Relaxed surfaces of Ti3BO (R-3m)

Miller indices refer to the conventional cell with roughly a = 3.0 Å, c = 45.0 Å. A slab's termination, or an adsorbate's site, needn't be the most stable one. Unless it was free, the lattice is the bulk crystal's, which may come from another functional.

A (0001) slab (4 B, 4 O and 12 Ti atoms), relaxed in r2SCAN with the first 10 atoms held:
20
Lattice="2.9788 0 0 0 5.1594 0 0 0 29.9012" pbc="T T F"
O 0 0 12.13
O 1.489 2.58 12.13
Ti 0 1.72 13.415
Ti 1.489 4.3 13.415
Ti 1.489 0.86 15.708
Ti 0 3.44 15.708
B 0 0 17.335
B 0 1.72 17.347
B 1.489 2.58 17.335
B 1.489 4.3 17.347
O 0 0.096 7.642
Ti 1.489 4.381 8.497
Ti 0 1.698 8.681
Ti 1.489 0.846 10.848
Ti 0 3.437 10.819
Ti 1.489 0.869 18.956
Ti 0 3.427 18.98
Ti 0 5.151 21.177
Ti 1.489 2.477 21.41
O 0 1.582 22.223

A (0001) slab (2 B, 2 O and 6 Ti atoms), relaxed in r2SCAN with the first 3 atoms held:
10
Lattice="2.9788 0 0 -1.4894 2.5797 0 0 0 27.6077" pbc="T T F"
Ti 0 1.72 12.909
O 1.489 0.86 14.193
Ti 0 0 15.468
Ti 0 0 7.416
B 1.489 0.86 8.99
B 0 1.72 8.98
Ti 0 0 10.599
Ti 0 1.72 17.718
O 1.489 0.86 18.941
Ti 0 0 20.205

A (1 0 -1 10) slab (10 B, 10 O and 30 Ti atoms), relaxed in r2SCAN:
50
Lattice="2.9788 0 0 0 17.4648 0 0 0 24.424" pbc="T T F"
Ti 1.489 7.14 7.401
B 0 8.816 7.429
O 1.489 3.088 7.531
Ti 0 1.665 7.682
O 0 15.202 7.674
Ti 1.489 13.804 7.812
Ti 0 4.516 7.871
B 1.489 9.348 8.013
Ti 0 11.152 8.045
Ti 1.489 16.643 8.045
B 1.489 10.209 9.57
Ti 0 8.392 9.658
Ti 1.489 2.955 9.786
O 0 4.465 9.933
Ti 0 15.011 9.935
Ti 1.489 6.002 9.987
O 1.489 16.522 10.1
Ti 0 0.59 10.194
B 0 10.669 10.315
Ti 1.489 12.488 10.259
B 0 11.525 11.837
Ti 1.489 9.708 11.901
Ti 0 4.192 12.019
O 1.489 5.721 12.12
Ti 0 7.249 12.231
Ti 1.489 16.249 12.193
O 0 0.312 12.304
Ti 1.489 1.841 12.405
Ti 0 13.79 12.523
B 1.489 11.974 12.587
B 1.489 12.829 14.109
Ti 1.489 5.443 14.23
Ti 0 11.011 14.165
O 0 6.977 14.324
Ti 0 0.032 14.437
O 1.489 1.568 14.491
Ti 1.489 8.487 14.489
Ti 0 3.078 14.638
Ti 1.489 15.107 14.766
B 0 13.289 14.854
Ti 0 6.855 16.379
Ti 1.489 12.347 16.379
B 0 14.15 16.411
Ti 1.489 1.517 16.553
Ti 0 9.694 16.612
Ti 1.489 4.368 16.742
O 1.489 8.296 16.75
O 0 2.946 16.893
B 1.489 14.682 16.995
Ti 0 16.358 17.023
